Relaxed structures: I4/mcm Hf2Si(001) on F-43m GaP(110)

3 cells of Hf2Si(001) on 6 of GaP(110), with [100] along [1-1-2]; the film is strained by +1.8% and −4.0% in the plane and +1.0% along its normal. The learned potential PET-MAD placed the film on the substrate, for up to three pairs of terminations. DFT then relaxed up to 6 Å on each side of the interface, with the rest of the substrate held and the rest of the film rigid, and the same atoms of each slab alone.

The interface (60 Ga, 60 Hf, 60 P and 30 Si atoms), relaxed in r2SCAN+rVV10:
210
Lattice="3.8427 5.4344 0 -15.3709 10.8689 0 0 0 44.8" pbc="T T F"
P -0.006 1.202 6.845
P -7.692 6.637 6.845
P -3.849 6.637 6.845
P -0.006 6.637 6.845
P -11.534 12.071 6.845
P -7.692 12.071 6.845
Ga -1.927 2.338 7.445
Ga -9.613 7.773 7.445
Ga -5.77 7.773 7.445
Ga -1.927 7.773 7.445
Ga -13.455 13.207 7.445
Ga -9.613 13.207 7.445
Ga 0 0.001 8.895
Ga -7.686 5.435 8.895
Ga -3.843 5.435 8.895
Ga -0.001 5.435 8.895
Ga -11.529 10.87 8.895
Ga -7.686 10.87 8.895
P -5.766 4.078 8.98
P -1.923 4.078 8.98
P 1.919 4.078 8.98
P -13.452 9.512 8.98
P -9.609 9.512 8.98
P -5.766 9.512 8.98
P -0.001 1.336 10.872
Ga -1.92 2.704 10.909
P -7.686 6.77 10.872
P -3.843 6.77 10.872
P -0.001 6.77 10.872
Ga -9.606 8.138 10.909
Ga -5.763 8.138 10.909
Ga -1.92 8.138 10.909
P -11.529 12.204 10.872
P -7.686 12.204 10.872
Ga -13.448 13.572 10.909
Ga -9.606 13.572 10.909
Ga 0 0 12.808
P -5.764 4.076 12.808
P -1.921 4.076 12.808
P 1.921 4.076 12.808
Ga -7.685 5.434 12.808
Ga -3.843 5.434 12.808
Ga 0 5.434 12.808
P -13.45 9.51 12.808
P -9.607 9.51 12.808
P -5.764 9.51 12.808
Ga -11.528 10.869 12.808
Ga -7.685 10.869 12.808
P 0 1.359 14.729
Ga -1.921 2.717 14.729
Ga 1.921 2.717 14.729
P -7.685 6.793 14.729
P -3.843 6.793 14.729
P 0 6.793 14.729
Ga -9.607 8.152 14.729
Ga -5.764 8.152 14.729
Ga -1.921 8.152 14.729
P -11.528 12.227 14.729
P -7.685 12.227 14.729
Ga -9.607 13.586 14.729
Ga 0 0 16.651
P -5.764 4.076 16.651
P -1.921 4.076 16.651
P 1.921 4.076 16.651
Ga -7.685 5.434 16.651
Ga -3.843 5.434 16.651
Ga 0 5.434 16.651
P -13.45 9.51 16.651
P -9.607 9.51 16.651
P -5.764 9.51 16.651
Ga -11.528 10.869 16.651
Ga -7.685 10.869 16.651
P 0 1.359 18.572
Ga -1.921 2.717 18.572
Ga 1.921 2.717 18.572
P -7.685 6.793 18.572
P -3.843 6.793 18.572
P 0 6.793 18.572
Ga -9.607 8.152 18.572
Ga -5.764 8.152 18.572
Ga -1.921 8.152 18.572
P -11.528 12.227 18.572
P -7.685 12.227 18.572
Ga -9.607 13.586 18.572
P 1.93 4.142 20.438
Ga -3.878 5.411 20.43
Ga -7.677 10.774 20.403
Ga 0.012 0.031 20.533
P -1.946 4.101 20.474
Ga -7.667 5.434 20.47
Ga -0.006 5.424 20.455
P -5.736 9.508 20.493
P -1.928 9.489 20.468
P -9.611 9.469 20.602
Ga -11.522 10.892 20.554
P -9.599 14.935 20.563
P -3.878 6.795 22.278
Ga -1.911 8.016 22.285
P -7.587 12.116 22.271
P -0.072 1.479 22.397
Ga -2.012 2.821 22.435
Ga 1.806 2.87 22.363
P 0.021 6.723 22.385
P -7.594 6.76 22.394
Ga -5.715 8.232 22.474
P -11.62 12.343 22.466
Ga -9.501 13.495 22.461
Ga -9.558 8.096 22.62
Ga -7.138 5.531 24.324
Ga -4.214 5.702 24.298
P -1.71 9.13 24.294
Ga -7.346 11.064 24.295
Ga -12.59 11.399 24.373
P -2.19 4.216 24.455
P -12.646 9.017 24.515
P 1.29 3.677 24.595
Ga -0.149 5.783 24.562
Ga 0.17 0.949 24.698
P -5.604 9.21 24.739
P -9.642 8.397 25.055
Hf -3.697 2.678 26.319
Hf -0.758 3.304 26.43
Hf 2.081 5.375 26.449
Hf -8.763 6.263 26.423
Hf -5.81 7.001 26.418
Hf -3.136 8.928 26.421
Hf -10.901 10.45 26.38
Hf -8.091 12.674 26.418
Hf -2.589 6.073 26.48
Hf -7.764 9.634 26.458
Hf -13.909 9.95 26.464
Hf -12.877 13.257 26.482
Si -4.761 4.798 27.645
Si -10.493 12.916 27.646
Si 0.38 1.206 27.73
Si -0.245 5.701 27.737
Si -9.872 8.39 27.767
Si -5.412 9.342 27.804
Hf -1.427 7.833 28.95
Hf -2.016 1.577 28.978
Hf 0.9 3.58 28.996
Hf -2.367 4.406 28.962
Hf -7.138 5.185 28.97
Hf -4.228 7.2 28.98
Hf -7.489 8.02 28.989
Hf -12.258 8.803 28.975
Hf -9.342 10.816 28.981
Hf -6.552 11.456 28.993
Hf -12.596 11.65 28.993
Hf -11.676 15.067 28.975
Si 0.379 1.173 30.306
Si -4.751 4.79 30.294
Si -0.268 5.708 30.301
Si -9.879 8.417 30.317
Si -5.39 9.326 30.309
Si -10.507 12.944 30.302
Hf -3.587 2.667 31.607
Hf -0.786 3.299 31.604
Hf 2.127 5.315 31.607
Hf -2.659 6.09 31.603
Hf -8.711 6.29 31.607
Hf -5.91 6.922 31.604
Hf -2.996 8.938 31.607
Hf -7.783 9.713 31.603
Hf -13.835 9.913 31.607
Hf -11.033 10.545 31.604
Hf -8.12 12.561 31.607
Hf -12.907 13.336 31.603
Si 0.375 1.173 32.907
Si -4.748 4.796 32.907
Si -0.267 5.699 32.907
Si -9.872 8.418 32.907
Si -5.39 9.322 32.907
Si -10.514 12.945 32.907
Hf -2.023 1.559 34.227
Hf 0.896 3.571 34.23
Hf -2.355 4.407 34.23
Hf -7.147 5.182 34.227
Hf -4.227 7.194 34.23
Hf -1.432 7.831 34.228
Hf -7.478 8.03 34.23
Hf -12.27 8.805 34.227
Hf -9.351 10.817 34.23
Hf -6.556 11.454 34.228
Hf -12.602 11.653 34.23
Hf -11.679 15.077 34.228
Si 0.372 1.171 35.52
Si -4.752 4.794 35.52
Si -0.268 5.7 35.52
Si -9.875 8.417 35.52
Si -5.392 9.323 35.52
Si -10.516 12.946 35.52
Hf -3.675 2.642 36.838
Hf -0.703 3.324 36.84
Hf 2.117 5.408 36.842
Hf -2.656 5.993 36.842
Hf -8.799 6.265 36.838
Hf -5.827 6.947 36.84
Hf -3.006 9.031 36.842
Hf -7.78 9.616 36.842
Hf -13.923 9.888 36.838
Hf -10.95 10.569 36.84
Hf -8.13 12.654 36.842
Hf -12.904 13.239 36.842
Si 0.372 1.172 37.994
Si -4.752 4.795 37.994
Si -0.268 5.7 37.994
Si -9.876 8.418 37.994
Si -5.392 9.323 37.994
Si -10.515 12.946 37.994

The strained slab of I4/mcm Hf2Si(001) alone (60 Hf and 30 Si atoms), relaxed in r2SCAN+rVV10:
90
Lattice="3.8427 5.4344 0 -15.3709 10.8689 0 0 0 25.6" pbc="T T F"
Hf -3.618 2.687 7.018
Hf -0.745 3.314 7.018
Hf 2.119 5.366 7.018
Hf -2.639 6.07 7.018
Hf -8.742 6.31 7.018
Hf -5.868 6.938 7.018
Hf -3.005 8.989 7.018
Hf -7.762 9.693 7.018
Hf -13.866 9.933 7.018
Hf -10.992 10.56 7.018
Hf -8.129 12.612 7.018
Hf -12.886 13.316 7.018
Si 0.38 1.189 8.229
Si -4.744 4.812 8.229
Si -0.26 5.718 8.229
Si -9.867 8.435 8.229
Si -5.384 9.341 8.229
Si -10.508 12.964 8.229
Hf -2.01 1.571 9.545
Hf 0.896 3.592 9.545
Hf -2.353 4.431 9.545
Hf -7.134 5.194 9.545
Hf -4.228 7.215 9.545
Hf -1.417 7.844 9.545
Hf -7.477 8.054 9.545
Hf -12.257 8.817 9.545
Hf -9.351 10.838 9.545
Hf -6.54 11.467 9.545
Hf -12.601 11.677 9.545
Hf -11.664 15.09 9.545
Si 0.38 1.189 10.874
Si -4.744 4.812 10.874
Si -0.26 5.718 10.874
Si -9.867 8.435 10.874
Si -5.384 9.341 10.874
Si -10.508 12.964 10.874
Hf -3.582 2.685 12.175
Hf -0.781 3.316 12.173
Hf 2.132 5.332 12.176
Hf -2.654 6.107 12.172
Hf -8.706 6.308 12.175
Hf -5.904 6.939 12.173
Hf -2.991 8.955 12.176
Hf -7.778 9.73 12.172
Hf -13.829 9.931 12.175
Hf -11.028 10.562 12.173
Hf -8.115 12.578 12.176
Hf -12.902 13.353 12.172
Si 0.381 1.19 13.476
Si -4.743 4.813 13.476
Si -0.261 5.717 13.475
Si -9.867 8.436 13.476
Si -5.385 9.339 13.475
Si -10.509 12.963 13.475
Hf -2.018 1.577 14.796
Hf 0.901 3.589 14.799
Hf -2.349 4.424 14.799
Hf -7.141 5.199 14.796
Hf -4.222 7.212 14.799
Hf -1.427 7.848 14.797
Hf -7.473 8.047 14.799
Hf -12.265 8.822 14.796
Hf -9.346 10.835 14.799
Hf -6.551 11.471 14.797
Hf -12.597 11.67 14.799
Hf -11.674 15.094 14.797
Si 0.377 1.188 16.089
Si -4.746 4.811 16.089
Si -0.263 5.718 16.088
Si -9.87 8.434 16.089
Si -5.387 9.341 16.088
Si -10.511 12.964 16.088
Hf -3.67 2.659 17.407
Hf -0.698 3.341 17.409
Hf 2.122 5.425 17.411
Hf -2.651 6.01 17.41
Hf -8.794 6.282 17.407
Hf -5.821 6.964 17.409
Hf -3.001 9.048 17.411
Hf -7.775 9.633 17.41
Hf -13.918 9.905 17.407
Hf -10.945 10.587 17.409
Hf -8.125 12.671 17.411
Hf -12.898 13.256 17.41
Si 0.377 1.189 18.563
Si -4.747 4.812 18.563
Si -0.263 5.717 18.563
Si -9.87 8.435 18.563
Si -5.387 9.34 18.563
Si -10.51 12.963 18.563

The interface (60 Ga, 60 Hf, 60 P and 30 Si atoms), relaxed in r2SCAN+rVV10:
210
Lattice="3.8427 5.4344 0 -15.3709 10.8689 0 0 0 44.8" pbc="T T F"
P -0.006 1.202 6.728
P -7.692 6.637 6.728
P -3.849 6.637 6.728
P -0.006 6.637 6.728
P -11.534 12.071 6.728
P -7.692 12.071 6.728
Ga -1.927 2.338 7.328
Ga -9.613 7.773 7.328
Ga -5.77 7.773 7.328
Ga -1.927 7.773 7.328
Ga -13.455 13.207 7.328
Ga -9.613 13.207 7.328
Ga 0 0.001 8.777
Ga -7.686 5.435 8.777
Ga -3.843 5.435 8.777
Ga -0.001 5.435 8.777
Ga -11.529 10.87 8.777
Ga -7.686 10.87 8.777
P -5.766 4.078 8.864
P -1.923 4.078 8.864
P 1.919 4.078 8.864
P -13.452 9.512 8.864
P -9.609 9.512 8.864
P -5.766 9.512 8.864
P -0.001 1.336 10.755
Ga -1.92 2.704 10.792
P -7.686 6.77 10.755
P -3.843 6.77 10.755
P -0.001 6.77 10.755
Ga -9.606 8.138 10.792
Ga -5.763 8.138 10.792
Ga -1.92 8.138 10.792
P -11.529 12.204 10.755
P -7.686 12.204 10.755
Ga -13.448 13.572 10.792
Ga -9.606 13.572 10.792
Ga 0 0 12.691
P -5.764 4.076 12.691
P -1.921 4.076 12.691
P 1.921 4.076 12.691
Ga -7.685 5.434 12.691
Ga -3.843 5.434 12.691
Ga 0 5.434 12.691
P -13.45 9.51 12.691
P -9.607 9.51 12.691
P -5.764 9.51 12.691
Ga -11.528 10.869 12.691
Ga -7.685 10.869 12.691
P 0 1.359 14.612
Ga -1.921 2.717 14.612
Ga 1.921 2.717 14.612
P -7.685 6.793 14.612
P -3.843 6.793 14.612
P 0 6.793 14.612
Ga -9.607 8.152 14.612
Ga -5.764 8.152 14.612
Ga -1.921 8.152 14.612
P -11.528 12.227 14.612
P -7.685 12.227 14.612
Ga -9.607 13.586 14.612
Ga 0 0 16.534
P -5.764 4.076 16.534
P -1.921 4.076 16.534
P 1.921 4.076 16.534
Ga -7.685 5.434 16.534
Ga -3.843 5.434 16.534
Ga 0 5.434 16.534
P -13.45 9.51 16.534
P -9.607 9.51 16.534
P -5.764 9.51 16.534
Ga -11.528 10.869 16.534
Ga -7.685 10.869 16.534
P 0 1.359 18.455
Ga -1.921 2.717 18.455
Ga 1.921 2.717 18.455
P -7.685 6.793 18.455
P -3.843 6.793 18.455
P 0 6.793 18.455
Ga -9.607 8.152 18.455
Ga -5.764 8.152 18.455
Ga -1.921 8.152 18.455
P -11.528 12.227 18.455
P -7.685 12.227 18.455
Ga -9.607 13.586 18.455
P -1.954 4.099 20.336
Ga -3.875 5.408 20.34
Ga -3.87 10.805 20.29
P 1.952 4.075 20.408
Ga 0.004 5.415 20.356
P -13.433 9.525 20.395
P -9.597 9.52 20.425
P -5.788 9.505 20.426
P -1.936 9.463 20.403
Ga -15.351 10.871 20.365
Ga -11.499 10.859 20.355
Ga -7.692 10.905 20.41
P -7.78 6.891 22.027
P -0.028 1.53 22.154
Ga -2.041 2.751 22.233
P -3.852 6.683 22.282
P -0.007 6.678 22.326
Ga -5.762 8.041 22.291
Ga -1.943 8.057 22.325
P -11.434 12.194 22.273
P -7.694 12.306 22.337
Ga -13.333 13.586 22.356
Ga -9.632 13.712 22.409
Ga -9.637 8.305 22.49
Ga -7.437 5.648 23.849
Ga 0.123 4.886 23.942
P -13.513 10.097 24.231
Ga -0.352 0.819 24.294
P -1.918 3.835 24.327
P -1.988 9.437 24.264
Ga -3.893 5.634 24.422
Ga -11.176 11.223 24.39
Ga -7.624 11.319 24.431
P 2.333 3.635 24.55
P -5.964 8.012 24.681
P -9.653 9.179 24.799
Si -5.284 10.258 25.238
Si -10.196 13.642 25.278
Si 0.017 6.763 25.443
Hf -3.967 8.044 26.419
Hf -1.681 2.383 26.524
Hf -2.084 5.401 26.507
Hf -6.832 6.106 26.474
Hf -7.4 9.025 26.544
Hf -11.995 9.642 26.479
Hf -12.446 12.666 26.509
Hf -11.392 15.887 26.509
Hf 1.1 4.543 26.59
Hf -1.098 8.808 26.562
Hf -9.2 11.631 26.568
Hf -6.307 12.432 26.554
Si -5.142 10.229 27.706
Si 0.623 2.067 27.824
Si -4.49 5.758 27.813
Si -0.01 6.644 27.846
Si -10.266 13.827 27.783
Si -9.69 9.34 27.925
Hf -3.338 3.615 29.1
Hf -0.547 4.218 29.101
Hf 2.375 6.23 29.108
Hf -2.416 7.038 29.081
Hf -8.475 7.197 29.052
Hf -5.659 7.874 29.053
Hf -2.765 9.88 29.073
Hf -7.529 10.636 29.093
Hf -13.591 10.811 29.076
Hf -10.814 11.48 29.106
Hf -7.909 13.47 29.112
Hf -12.653 14.245 29.086
Si 0.624 2.085 30.397
Si -4.519 5.745 30.388
Si -0.027 6.629 30.429
Si -9.643 9.338 30.404
Si -5.144 10.247 30.409
Si -10.282 13.87 30.424
Hf -1.78 2.485 31.701
Hf 1.137 4.5 31.697
Hf -2.119 5.336 31.699
Hf -6.904 6.107 31.701
Hf -3.987 8.123 31.697
Hf -1.189 8.755 31.701
Hf -7.242 8.959 31.699
Hf -12.028 9.73 31.701
Hf -9.11 11.746 31.697
Hf -6.313 12.378 31.701
Hf -12.366 12.582 31.699
Hf -11.436 16 31.701
Si 0.612 2.1 33.018
Si -4.511 5.723 33.018
Si -0.029 6.627 32.987
Si -9.635 9.346 33.018
Si -5.152 10.25 32.987
Si -10.276 13.873 32.987
Hf -3.35 3.594 34.324
Hf -0.546 4.224 34.327
Hf 2.37 6.24 34.329
Hf -2.423 7.011 34.33
Hf -8.474 7.217 34.324
Hf -5.67 7.847 34.327
Hf -2.754 9.862 34.329
Hf -7.547 10.634 34.33
Hf -13.598 10.84 34.324
Hf -10.794 11.47 34.327
Hf -7.877 13.486 34.329
Hf -12.67 14.257 34.33
Si 0.613 2.096 35.619
Si -4.511 5.719 35.619
Si -0.027 6.625 35.595
Si -9.635 9.342 35.619
Si -5.151 10.248 35.595
Si -10.275 13.871 35.595
Hf -1.782 2.419 36.85
Hf 1.044 4.478 36.867
Hf -2.116 5.397 36.855
Hf -6.906 6.042 36.85
Hf -4.08 8.101 36.867
Hf -1.101 8.77 36.867
Hf -7.239 9.02 36.855
Hf -12.029 9.665 36.85
Hf -9.204 11.724 36.867
Hf -6.224 12.393 36.867
Hf -12.363 12.643 36.855
Hf -11.348 16.016 36.867
Si -0.025 6.624 38.077
Si -5.149 10.247 38.077
Si -10.272 13.87 38.077

The strained slab of I4/mcm Hf2Si(001) alone (60 Hf and 30 Si atoms), relaxed in r2SCAN+rVV10:
90
Lattice="3.8427 5.4344 0 -15.3709 10.8689 0 0 0 25.92" pbc="T T F"
Si -0.036 6.658 6.588
Si -5.16 10.281 6.588
Si -10.284 13.903 6.588
Hf -1.766 2.479 7.799
Hf 1.07 4.498 7.805
Hf -2.15 5.402 7.799
Hf -6.889 6.102 7.799
Hf -4.054 8.121 7.805
Hf -1.144 8.816 7.806
Hf -7.274 9.025 7.799
Hf -12.013 9.725 7.799
Hf -9.177 11.745 7.805
Hf -6.267 12.439 7.806
Hf -12.398 12.648 7.799
Hf -11.391 16.062 7.805
Si 0.604 2.129 9.033
Si -4.52 5.752 9.032
Si -0.036 6.657 9.035
Si -9.644 9.375 9.032
Si -5.16 10.28 9.035
Si -10.284 13.903 9.035
Hf -3.363 3.625 10.328
Hf -0.553 4.255 10.328
Hf 2.351 6.275 10.324
Hf -2.424 7.04 10.324
Hf -8.487 7.248 10.328
Hf -5.677 7.878 10.328
Hf -2.773 9.898 10.324
Hf -7.547 10.663 10.323
Hf -13.61 10.871 10.328
Hf -10.8 11.501 10.328
Hf -7.897 13.521 10.324
Hf -12.671 14.286 10.324
Si 0.603 2.129 11.651
Si -4.52 5.752 11.651
Si -0.037 6.657 11.674
Si -9.644 9.374 11.651
Si -5.16 10.28 11.674
Si -10.284 13.903 11.674
Hf -1.789 2.515 12.96
Hf 1.128 4.53 12.956
Hf -2.127 5.366 12.957
Hf -6.913 6.138 12.96
Hf -3.996 8.153 12.956
Hf -1.198 8.785 12.96
Hf -7.251 8.989 12.957
Hf -12.037 9.761 12.96
Hf -9.119 11.776 12.956
Hf -6.322 12.408 12.96
Hf -12.375 12.612 12.957
Hf -11.445 16.031 12.96
Si -0.037 6.657 14.246
Si -5.161 10.28 14.246
Si -10.285 13.903 14.246
Si 0.603 2.13 14.277
Si -4.52 5.753 14.277
Si -9.644 9.376 14.277
Hf -3.359 3.625 15.582
Hf -0.555 4.254 15.585
Hf 2.361 6.27 15.588
Hf -2.432 7.041 15.589
Hf -8.483 7.248 15.582
Hf -5.679 7.877 15.585
Hf -2.763 9.893 15.588
Hf -7.556 10.664 15.589
Hf -13.606 10.87 15.582
Hf -10.802 11.5 15.585
Hf -7.886 13.516 15.588
Hf -12.679 14.287 15.589
Si 0.604 2.126 16.878
Si -4.52 5.749 16.878
Si -0.036 6.655 16.853
Si -9.643 9.372 16.878
Si -5.16 10.278 16.853
Si -10.284 13.901 16.853
Hf -1.791 2.449 18.109
Hf 1.035 4.508 18.126
Hf -2.125 5.428 18.114
Hf -6.915 6.072 18.109
Hf -4.089 8.131 18.126
Hf -1.11 8.801 18.126
Hf -7.248 9.05 18.114
Hf -12.038 9.695 18.109
Hf -9.212 11.754 18.126
Hf -6.233 12.424 18.126
Hf -12.372 12.674 18.114
Hf -11.357 16.047 18.126
Si -0.034 6.654 19.336
Si -5.157 10.277 19.336
Si -10.281 13.9 19.336

The interface (60 Ga, 60 Hf, 60 P and 30 Si atoms), relaxed in r2SCAN+rVV10:
210
Lattice="3.8427 5.4344 0 -15.3709 10.8689 0 0 0 44.8" pbc="T T F"
P -0.006 1.202 7.192
P -7.692 6.637 7.192
P -3.849 6.637 7.192
P -0.006 6.637 7.192
P -11.534 12.071 7.192
P -7.692 12.071 7.192
Ga -1.927 2.338 7.792
Ga -9.613 7.773 7.792
Ga -5.77 7.773 7.792
Ga -1.927 7.773 7.792
Ga -13.455 13.207 7.792
Ga -9.613 13.207 7.792
Ga 0 0.001 9.241
Ga -7.686 5.435 9.241
Ga -3.843 5.435 9.241
Ga -0.001 5.435 9.241
Ga -11.529 10.87 9.241
Ga -7.686 10.87 9.241
P -5.766 4.078 9.327
P -1.923 4.078 9.327
P 1.919 4.078 9.327
P -13.452 9.512 9.327
P -9.609 9.512 9.327
P -5.766 9.512 9.327
P -0.001 1.336 11.219
P -7.686 6.77 11.219
P -3.843 6.77 11.219
P -0.001 6.77 11.219
P -11.529 12.204 11.219
P -7.686 12.204 11.219
Ga -1.92 2.704 11.256
Ga -9.606 8.138 11.256
Ga -5.763 8.138 11.256
Ga -1.92 8.138 11.256
Ga -13.448 13.572 11.256
Ga -9.606 13.572 11.256
Ga 0 0 13.155
P -5.764 4.076 13.155
P -1.921 4.076 13.155
P 1.921 4.076 13.155
Ga -7.685 5.434 13.155
Ga -3.843 5.434 13.155
Ga 0 5.434 13.155
P -13.45 9.51 13.155
P -9.607 9.51 13.155
P -5.764 9.51 13.155
Ga -11.528 10.869 13.155
Ga -7.685 10.869 13.155
P 0 1.359 15.076
Ga -1.921 2.717 15.076
Ga 1.921 2.717 15.076
P -7.685 6.793 15.076
P -3.843 6.793 15.076
P 0 6.793 15.076
Ga -9.607 8.152 15.076
Ga -5.764 8.152 15.076
Ga -1.921 8.152 15.076
P -11.528 12.227 15.076
P -7.685 12.227 15.076
Ga -9.607 13.586 15.076
Ga 0 0 16.997
P -5.764 4.076 16.997
P -1.921 4.076 16.997
P 1.921 4.076 16.997
Ga -7.685 5.434 16.997
Ga -3.843 5.434 16.997
Ga 0 5.434 16.997
P -13.45 9.51 16.997
P -9.607 9.51 16.997
P -5.764 9.51 16.997
Ga -11.528 10.869 16.997
Ga -7.685 10.869 16.997
P 0 1.359 18.919
Ga -1.921 2.717 18.919
Ga 1.921 2.717 18.919
P -7.685 6.793 18.919
P -3.843 6.793 18.919
P 0 6.793 18.919
Ga -9.607 8.152 18.919
Ga -5.764 8.152 18.919
Ga -1.921 8.152 18.919
P -11.528 12.227 18.919
P -7.685 12.227 18.919
Ga -9.607 13.586 18.919
Ga -3.919 10.774 20.742
P 1.93 4.114 20.815
Ga -3.846 5.362 20.781
Ga 0.015 5.481 20.842
P -13.412 9.593 20.794
Ga -7.692 10.82 20.816
Ga 0.006 0.04 20.878
P -1.882 4.086 20.884
P -5.812 9.402 20.862
P -9.608 9.479 20.925
P -1.967 9.478 20.858
Ga -11.466 10.915 20.893
P -7.803 6.605 22.661
P -3.872 6.622 22.727
P 0.006 6.969 22.694
Ga -5.856 7.866 22.689
P -7.712 12.2 22.692
Ga -13.384 13.603 22.702
Ga -9.497 13.71 22.707
P 0.035 1.399 22.829
Ga -2.045 8.11 22.801
P -11.406 12.366 22.8
Ga -1.833 2.83 22.908
Ga -9.633 8.057 22.857
P -13.082 9.906 24.433
Ga -4.03 10.428 24.357
P 1.968 4.242 24.502
Ga -3.979 5.12 24.522
Ga 0.081 5.621 24.54
P -5.989 9.07 24.622
Ga -7.315 10.957 24.635
P -2.091 9.265 24.893
Ga 0.049 0.357 24.981
Ga -11.613 11.666 25.043
P -1.733 4.015 25.123
P -9.897 8.416 25.308
Si -9.38 10.622 25.912
Si 0.903 3.076 26.084
Si -4.322 6.864 26.149
Si 0.071 7.535 26.144
Si -5.116 11.612 26.12
Si -10.277 14.57 26.18
Hf -6.506 5.57 27.101
Hf -11.612 9.266 27.144
Hf -1.302 1.989 27.161
Hf -3.269 4.598 27.234
Hf -5.408 8.974 27.214
Hf 2.846 4.45 27.269
Hf -0.412 5.198 27.289
Hf -2.247 8.048 27.275
Hf -8.272 8.389 27.348
Hf -13.548 11.781 27.276
Hf -7.418 11.799 27.363
Hf -10.702 12.427 27.461
Si -4.376 6.752 28.548
Si 0.788 3.13 28.583
Si 0.142 7.627 28.566
Si -9.473 10.397 28.609
Si -4.984 11.364 28.555
Si -10.122 14.9 28.614
Hf -1.631 3.518 29.834
Hf -4.891 4.352 29.839
Hf -3.846 9.19 29.827
Hf 0.234 0.744 29.86
Hf 1.279 5.535 29.868
Hf -1.974 6.372 29.85
Hf -6.745 7.171 29.852
Hf -9.999 8.008 29.862
Hf -7.07 10.04 29.851
Hf -11.879 10.77 29.872
Hf -8.965 12.796 29.894
Hf -12.232 13.628 29.869
Si 0.749 3.138 31.17
Si -4.365 6.767 31.169
Si 0.124 7.671 31.17
Si -9.479 10.389 31.177
Si -4.989 11.311 31.165
Si -10.131 14.927 31.183
Hf -1.329 1.855 32.464
Hf 2.85 4.442 32.46
Hf -3.201 4.642 32.464
Hf -0.4 5.274 32.461
Hf -6.453 5.478 32.464
Hf -2.273 8.065 32.46
Hf -8.325 8.265 32.464
Hf -5.524 8.897 32.461
Hf -11.577 9.101 32.464
Hf -7.397 11.688 32.46
Hf -13.448 11.888 32.464
Hf -10.647 12.52 32.461
Si 0.762 3.147 33.769
Si -4.361 6.77 33.769
Si 0.12 7.675 33.769
Si -9.485 10.393 33.769
Si -5.003 11.298 33.769
Si -10.127 14.92 33.769
Hf 0.245 0.748 35.089
Hf -1.632 3.526 35.086
Hf -4.878 4.371 35.089
Hf 1.273 5.548 35.089
Hf -1.972 6.392 35.09
Hf -6.756 7.149 35.086
Hf -10.002 7.994 35.089
Hf -3.85 9.171 35.089
Hf -7.095 10.015 35.09
Hf -11.879 10.772 35.086
Hf -8.974 12.794 35.089
Hf -12.219 13.638 35.09
Si 0.76 3.146 36.347
Si -4.364 6.769 36.347
Si -9.488 10.392 36.347
Si 0.119 7.675 36.352
Si -5.005 11.298 36.352
Si -10.128 14.921 36.352
Hf -1.35 1.914 37.596
Hf 2.87 4.381 37.596
Hf -3.26 4.645 37.594
Hf -0.347 5.268 37.596
Hf -6.474 5.537 37.596
Hf -2.254 8.005 37.596
Hf -8.384 8.268 37.594
Hf -5.47 8.891 37.596
Hf -11.597 9.16 37.596
Hf -7.378 11.627 37.596
Hf -13.507 11.891 37.594
Hf -10.594 12.514 37.596

The strained slab of I4/mcm Hf2Si(001) alone (60 Hf and 30 Si atoms), relaxed in r2SCAN+rVV10:
90
Lattice="3.8427 5.4344 0 -15.3709 10.8689 0 0 0 25.6" pbc="T T F"
Si 0.752 3.12 7.07
Si -4.372 6.743 7.07
Si 0.112 7.649 7.07
Si -9.495 10.366 7.07
Si -5.012 11.272 7.07
Si -10.136 14.895 7.07
Hf -1.342 1.898 8.236
Hf 2.846 4.343 8.236
Hf -3.277 4.597 8.236
Hf -0.343 5.268 8.236
Hf -6.466 5.521 8.236
Hf -2.278 7.965 8.236
Hf -8.4 8.22 8.236
Hf -5.466 8.891 8.236
Hf -11.589 9.144 8.236
Hf -7.402 11.588 8.236
Hf -13.524 11.842 8.236
Hf -10.59 12.514 8.236
Si 0.752 3.121 9.52
Si -4.372 6.743 9.52
Si 0.111 7.649 9.52
Si -9.495 10.367 9.52
Si -5.012 11.272 9.52
Si -10.136 14.895 9.52
Hf 0.231 0.717 10.81
Hf -1.638 3.507 10.81
Hf -4.893 4.34 10.81
Hf 1.273 5.525 10.81
Hf -1.981 6.357 10.811
Hf -6.762 7.13 10.81
Hf -10.016 7.963 10.81
Hf -3.851 9.148 10.81
Hf -7.105 9.98 10.811
Hf -11.886 10.753 10.81
Hf -8.975 12.771 10.81
Hf -12.229 13.603 10.811
Si 0.752 3.12 12.147
Si -4.372 6.743 12.147
Si 0.111 7.649 12.148
Si -9.495 10.366 12.147
Si -5.012 11.272 12.148
Si -10.136 14.895 12.148
Hf -1.338 1.829 13.424
Hf 2.841 4.415 13.42
Hf -3.21 4.616 13.424
Hf -0.409 5.247 13.422
Hf -6.462 5.452 13.424
Hf -2.282 8.038 13.42
Hf -8.334 8.239 13.424
Hf -5.533 8.87 13.422
Hf -11.586 9.075 13.424
Hf -7.406 11.661 13.42
Hf -13.457 11.862 13.424
Hf -10.656 12.493 13.422
Si 0.753 3.12 14.729
Si -4.37 6.743 14.729
Si 0.111 7.648 14.729
Si -9.494 10.366 14.729
Si -5.012 11.271 14.729
Si -10.136 14.894 14.729
Hf 0.236 0.722 16.049
Hf -1.641 3.5 16.046
Hf -4.888 4.345 16.049
Hf 1.264 5.521 16.049
Hf -1.981 6.366 16.05
Hf -6.765 7.123 16.046
Hf -10.011 7.968 16.049
Hf -3.859 9.145 16.049
Hf -7.105 9.989 16.05
Hf -11.888 10.745 16.046
Hf -8.983 12.767 16.049
Hf -12.228 13.612 16.05
Si 0.75 3.119 17.307
Si -4.373 6.742 17.307
Si 0.11 7.648 17.312
Si -9.497 10.365 17.307
Si -5.014 11.271 17.312
Si -10.137 14.894 17.312
Hf -1.359 1.887 18.556
Hf 2.86 4.355 18.556
Hf -3.269 4.619 18.554
Hf -0.356 5.242 18.556
Hf -6.483 5.51 18.556
Hf -2.263 7.978 18.556
Hf -8.393 8.242 18.554
Hf -5.479 8.865 18.556
Hf -11.606 9.133 18.556
Hf -7.387 11.601 18.556
Hf -13.516 11.865 18.554
Hf -10.603 12.488 18.556
